Relaxed crystal structures

Ag4Hg3Sn2Se9 (P1), relaxed in r2SCAN+rVV10:
{"group": "P1", "cell": {"a": 6.084, "b": 7.39, "c": 12.787, "alpha": 106.73, "beta": 90.15, "gamma": 65.54}, "sites": [["Sn", "1a", 0, 0, 0], ["Ag", "1a", 0.7119, 0.6526, 0.0864], ["Ag", "1a", 0.2941, 0.3226, 0.2214], ["Hg", "1a", -0.0027, 0.0179, 0.3404], ["Sn", "1a", 0.6657, 0.675, 0.4358], ["Ag", "1a", 0.3218, 0.3634, 0.552], ["Ag", "1a", 0.0304, -0.0178, 0.6632], ["Hg", "1a", 0.5884, 0.6834, 0.7612], ["Hg", "1a", 0.4165, 0.3619, 0.8933], ["Se", "1a", 0.2635, -0.0318, 0.1554], ["Se", "1a", 0.9053, 0.6792, 0.2737], ["Se", "1a", 0.5745, 0.3533, 0.3819], ["Se", "1a", 0.2674, 0.0093, 0.5013], ["Se", "1a", 0.8934, 0.6779, 0.6041], ["Se", "1a", 0.6048, 0.3162, 0.7046], ["Se", "1a", 0.2237, 0.0497, 0.8471], ["Se", "1a", 0.9411, 0.6671, 0.9217], ["Se", "1a", 0.6004, 0.3336, 0.0733]]}
